Relaxed structures: P63/mmc MoSe2(0001) on Fm-3m LiI(111)

7 cells of MoSe2(0001) on 4 of LiI(111), with [41-50] along [10-1]; the film is strained by −3.6% and −3.6% in the plane and +2.1% along its normal. The learned potential PET-MAD placed the film on the substrate, for up to three pairs of terminations. DFT then relaxed up to 6 Å on each side of the interface, with the rest of the substrate held and the rest of the film rigid, and the same atoms of each slab alone.

The interface (24 I, 24 Li, 28 Mo and 56 Se atoms), relaxed in r2SCAN+rVV10:
132
Lattice="-8.443 0 0 4.2215 -7.3119 0 0 0 60.48" pbc="T T F"
Li 2.053 -3.688 7.742
Li -0.057 -0.032 7.742
I -0.081 -4.918 8.521
I -4.139 -4.829 8.451
I -2.192 -1.262 8.521
I -6.25 -1.173 8.451
Li 2.003 -6.149 10.107
Li -0.108 -2.493 10.107
Li -2.037 -6.045 10.302
Li -4.148 -2.389 10.302
I 2.11 -3.657 11.895
I -0.001 -0.002 11.895
I -2.114 -3.658 11.96
I -4.224 -0.002 11.96
Li -4.221 -4.875 13.623
Li 0 -4.875 13.623
Li -6.332 -1.219 13.623
Li -2.111 -1.219 13.623
I -2.111 -6.093 15.347
I 2.111 -6.093 15.347
I -4.221 -2.437 15.347
I 0 -2.437 15.347
Li -2.111 -3.656 17.07
Li 2.111 -3.656 17.07
Li -4.222 0 17.07
Li 0 0 17.07
I -4.221 -4.875 18.794
I 0 -4.875 18.794
I -6.332 -1.219 18.794
I -2.111 -1.219 18.794
Li -2.111 -6.093 20.517
Li 2.111 -6.093 20.517
Li -4.221 -2.437 20.517
Li 0 -2.437 20.517
I -2.104 -3.667 22.241
I 2.113 -3.658 22.197
I -4.221 -0.004 22.24
I 0.003 -0.005 22.198
Li -4.269 -4.91 23.816
Li -6.381 -1.256 23.824
Li 0.095 -4.829 24.024
Li -2.009 -1.171 24.023
I 2.185 -6.054 25.639
I -4.23 -2.472 25.618
I -2.153 -6.156 25.67
I 0.064 -2.402 25.655
Li 0.086 -7.279 26.57
Li -2.038 -3.668 26.574
Se 0.32 -6.548 29.278
Se -5.099 -5.489 29.269
Se -2.092 -4.435 29.28
Se 0.941 -3.408 29.272
Se -4.51 -2.361 29.301
Se -1.486 -1.316 29.266
Se -6.919 -0.28 29.272
Mo 2.138 -6.887 30.967
Mo -3.298 -5.844 30.969
Mo -0.277 -4.794 30.967
Mo -5.707 -3.758 30.986
Mo -2.695 -2.7 30.984
Mo 0.322 -1.669 30.971
Mo -5.114 -0.621 30.985
Se 0.328 -6.535 32.667
Se -5.1 -5.501 32.675
Se -2.086 -4.451 32.667
Se 0.923 -3.407 32.676
Se -4.503 -2.36 32.687
Se -1.483 -1.311 32.674
Se -6.921 -0.272 32.675
Se 2.132 -6.887 35.955
Se -3.296 -5.843 35.955
Se -0.281 -4.798 35.955
Se -5.708 -3.754 35.955
Se -2.693 -2.709 35.955
Se 0.322 -1.665 35.955
Se -5.105 -0.62 35.955
Mo 0.322 -6.539 37.653
Mo -5.105 -5.494 37.653
Mo -2.09 -4.45 37.653
Mo 0.926 -3.405 37.653
Mo -4.502 -2.361 37.653
Mo -1.487 -1.316 37.653
Mo -6.914 -0.272 37.653
Se 2.132 -6.888 39.352
Se -3.296 -5.843 39.352
Se -0.281 -4.798 39.352
Se -5.708 -3.754 39.352
Se -2.693 -2.709 39.352
Se 0.323 -1.665 39.352
Se -5.105 -0.62 39.352
Se 0.323 -6.543 42.659
Se -5.105 -5.498 42.659
Se -2.089 -4.454 42.659
Se 0.926 -3.409 42.659
Se -4.502 -2.365 42.659
Se -1.486 -1.32 42.659
Se -6.914 -0.276 42.659
Mo 2.132 -6.891 44.356
Mo -3.296 -5.847 44.356
Mo -0.281 -4.802 44.356
Mo -5.708 -3.758 44.356
Mo -2.693 -2.713 44.356
Mo 0.322 -1.669 44.356
Mo -5.105 -0.624 44.356
Se 0.323 -6.542 46.054
Se -5.105 -5.497 46.054
Se -2.089 -4.453 46.054
Se 0.926 -3.408 46.054
Se -4.502 -2.364 46.054
Se -1.486 -1.319 46.054
Se -6.914 -0.274 46.054
Se 2.134 -6.888 49.359
Se -3.294 -5.844 49.359
Se -0.278 -4.799 49.359
Se -5.706 -3.755 49.359
Se -2.691 -2.71 49.359
Se 0.325 -1.666 49.359
Se -5.103 -0.621 49.359
Mo 0.325 -6.539 51.049
Mo -5.103 -5.495 51.049
Mo -2.087 -4.45 51.049
Mo 0.928 -3.406 51.049
Mo -4.5 -2.361 51.049
Mo -1.484 -1.317 51.049
Mo -6.912 -0.272 51.049
Se 2.135 -6.887 52.746
Se -3.293 -5.842 52.746
Se -0.278 -4.797 52.746
Se -5.705 -3.753 52.746
Se -2.69 -2.708 52.746
Se 0.326 -1.664 52.746
Se -5.102 -0.619 52.746

The strained slab of P63/mmc MoSe2(0001) alone (28 Mo and 56 Se atoms), relaxed in r2SCAN+rVV10:
84
Lattice="-8.443 0 0 4.2215 -7.3119 0 0 0 38.4" pbc="T T F"
Se 0.331 -6.545 7.46
Se -5.097 -5.5 7.46
Se -2.082 -4.456 7.46
Se 0.934 -3.411 7.46
Se -4.494 -2.366 7.46
Se -1.478 -1.322 7.46
Se -6.906 -0.277 7.46
Mo 2.139 -6.893 9.157
Mo -3.289 -5.848 9.157
Mo -0.274 -4.803 9.157
Mo -5.701 -3.759 9.157
Mo -2.686 -2.714 9.157
Mo 0.329 -1.67 9.157
Mo -5.098 -0.625 9.157
Se 0.331 -6.545 10.856
Se -5.097 -5.5 10.856
Se -2.081 -4.456 10.856
Se 0.934 -3.411 10.856
Se -4.494 -2.366 10.856
Se -1.478 -1.322 10.856
Se -6.906 -0.277 10.856
Se 2.136 -6.89 14.151
Se -3.291 -5.846 14.151
Se -0.276 -4.801 14.151
Se -5.704 -3.757 14.151
Se -2.688 -2.712 14.151
Se 0.327 -1.668 14.151
Se -5.101 -0.623 14.151
Mo 0.327 -6.542 15.849
Mo -5.1 -5.497 15.849
Mo -2.085 -4.453 15.849
Mo 0.93 -3.408 15.849
Mo -4.497 -2.364 15.849
Mo -1.482 -1.319 15.849
Mo -6.91 -0.275 15.849
Se 2.136 -6.891 17.547
Se -3.291 -5.846 17.547
Se -0.276 -4.801 17.547
Se -5.704 -3.757 17.547
Se -2.688 -2.712 17.547
Se 0.327 -1.668 17.547
Se -5.101 -0.623 17.547
Se 0.328 -6.546 20.855
Se -5.1 -5.501 20.855
Se -2.085 -4.457 20.855
Se 0.931 -3.412 20.855
Se -4.497 -2.368 20.855
Se -1.482 -1.323 20.855
Se -6.909 -0.278 20.855
Mo 2.136 -6.894 22.552
Mo -3.291 -5.85 22.552
Mo -0.276 -4.805 22.552
Mo -5.704 -3.761 22.552
Mo -2.688 -2.716 22.552
Mo 0.327 -1.672 22.552
Mo -5.101 -0.627 22.552
Se 0.328 -6.545 24.25
Se -5.1 -5.5 24.25
Se -2.084 -4.456 24.25
Se 0.931 -3.411 24.25
Se -4.497 -2.367 24.25
Se -1.482 -1.322 24.25
Se -6.909 -0.277 24.25
Se 2.139 -6.891 27.555
Se -3.289 -5.847 27.555
Se -0.274 -4.802 27.555
Se -5.701 -3.758 27.555
Se -2.686 -2.713 27.555
Se 0.329 -1.669 27.555
Se -5.098 -0.624 27.555
Mo 0.33 -6.542 29.244
Mo -5.098 -5.498 29.244
Mo -2.083 -4.453 29.244
Mo 0.933 -3.409 29.244
Mo -4.495 -2.364 29.244
Mo -1.48 -1.32 29.244
Mo -6.907 -0.275 29.244
Se 2.139 -6.89 30.941
Se -3.288 -5.845 30.941
Se -0.273 -4.801 30.941
Se -5.7 -3.756 30.941
Se -2.685 -2.711 30.941
Se 0.33 -1.667 30.941
Se -5.097 -0.622 30.941

The interface (24 I, 24 Li, 28 Mo and 56 Se atoms), relaxed in r2SCAN+rVV10:
132
Lattice="-8.443 0 0 4.2215 -7.3119 0 0 0 60.48" pbc="T T F"
I -0.494 -5.146 6.529
I -2.604 -1.49 6.529
Li 1.453 -6.455 7.864
Li -0.657 -2.799 7.864
Li -1.964 -6.001 8.617
Li -4.075 -2.345 8.617
I -4.207 -7.308 9.78
I -6.317 -3.652 9.78
I 0.004 -7.305 10.143
I -2.107 -3.649 10.143
Li -4.313 -4.923 11.576
Li -6.424 -1.267 11.576
Li 0.09 -4.814 11.708
Li -2.02 -1.159 11.708
I -2.111 -6.093 13.383
I 2.111 -6.093 13.383
I -4.221 -2.437 13.383
I 0 -2.437 13.383
Li -2.111 -3.656 15.107
Li 2.111 -3.656 15.107
Li -4.222 0 15.107
Li 0 0 15.107
I -4.221 -4.875 16.83
I 0 -4.875 16.83
I -6.332 -1.219 16.83
I -2.111 -1.219 16.83
Li -2.111 -6.093 18.553
Li 2.111 -6.093 18.553
Li -4.221 -2.437 18.553
Li 0 -2.437 18.553
I -2.111 -3.656 20.277
I 2.111 -3.656 20.277
I -4.222 0 20.277
I 0 0 20.277
Li -4.261 -4.898 21.918
Li -6.366 -1.235 21.921
Li 0.087 -4.826 22.086
Li -2.036 -1.147 22.086
I -2.124 -6.091 23.512
I -4.225 -2.451 23.504
I 2.074 -6.095 23.833
I -0.037 -2.445 23.987
Li -4.337 -0.075 24.998
Li -2.322 -3.774 25.113
Li -3.64 -7.095 25.733
Li -5.858 -3.319 25.703
I -3.943 -4.726 27.022
I -5.785 -0.948 27.038
Se 0.064 -7.181 30.484
Se 3.074 -6.142 30.484
Se -2.345 -5.098 30.487
Se 0.663 -4.049 30.481
Se -4.766 -3 30.48
Se -1.75 -1.961 30.478
Se -7.185 -0.914 30.492
Mo -3.56 -6.484 32.183
Mo -0.543 -5.443 32.183
Mo 2.473 -4.395 32.177
Mo -2.957 -3.353 32.177
Mo 0.057 -2.309 32.182
Mo -5.37 -1.261 32.179
Mo -2.353 -0.221 32.182
Se 0.06 -7.185 33.88
Se 3.075 -6.137 33.878
Se -2.351 -5.092 33.88
Se 0.666 -4.049 33.877
Se -4.764 -3.004 33.876
Se -1.751 -1.963 33.878
Se -7.178 -0.916 33.88
Se -3.563 -6.485 37.158
Se -0.548 -5.441 37.158
Se 2.468 -4.396 37.158
Se -2.96 -3.352 37.158
Se 0.055 -2.307 37.158
Se -5.372 -1.263 37.158
Se -2.357 -0.218 37.158
Mo 0.055 -7.181 38.856
Mo 3.071 -6.137 38.856
Mo -2.357 -5.092 38.856
Mo 0.659 -4.048 38.856
Mo -4.769 -3.003 38.856
Mo -1.754 -1.959 38.856
Mo -7.181 -0.914 38.856
Se -3.563 -6.485 40.555
Se -0.548 -5.441 40.555
Se 2.468 -4.396 40.555
Se -2.96 -3.352 40.555
Se 0.056 -2.307 40.555
Se -5.372 -1.263 40.555
Se -2.357 -0.218 40.555
Se 0.056 -7.185 43.862
Se 3.071 -6.141 43.862
Se -2.357 -5.096 43.862
Se 0.659 -4.052 43.862
Se -4.769 -3.007 43.862
Se -1.753 -1.962 43.862
Se -7.181 -0.918 43.862
Mo -3.563 -6.489 45.559
Mo -0.548 -5.445 45.559
Mo 2.468 -4.4 45.559
Mo -2.96 -3.356 45.559
Mo 0.055 -2.311 45.559
Mo -5.372 -1.267 45.559
Mo -2.357 -0.222 45.559
Se 0.056 -7.184 47.257
Se 3.071 -6.14 47.257
Se -2.356 -5.095 47.257
Se 0.659 -4.051 47.257
Se -4.769 -3.006 47.257
Se -1.753 -1.961 47.257
Se -7.181 -0.917 47.257
Se -3.561 -6.486 50.562
Se -0.545 -5.442 50.562
Se 2.47 -4.397 50.562
Se -2.958 -3.353 50.562
Se 0.058 -2.308 50.562
Se -5.37 -1.264 50.562
Se -2.354 -0.219 50.562
Mo 0.058 -7.182 52.251
Mo 3.073 -6.137 52.251
Mo -2.354 -5.093 52.251
Mo 0.661 -4.048 52.251
Mo -4.767 -3.004 52.251
Mo -1.751 -1.959 52.251
Mo -7.179 -0.914 52.251
Se -3.56 -6.484 53.949
Se -0.545 -5.44 53.949
Se 2.471 -4.395 53.949
Se -2.957 -3.351 53.949
Se 0.059 -2.306 53.949
Se -5.369 -1.262 53.949
Se -2.354 -0.217 53.949
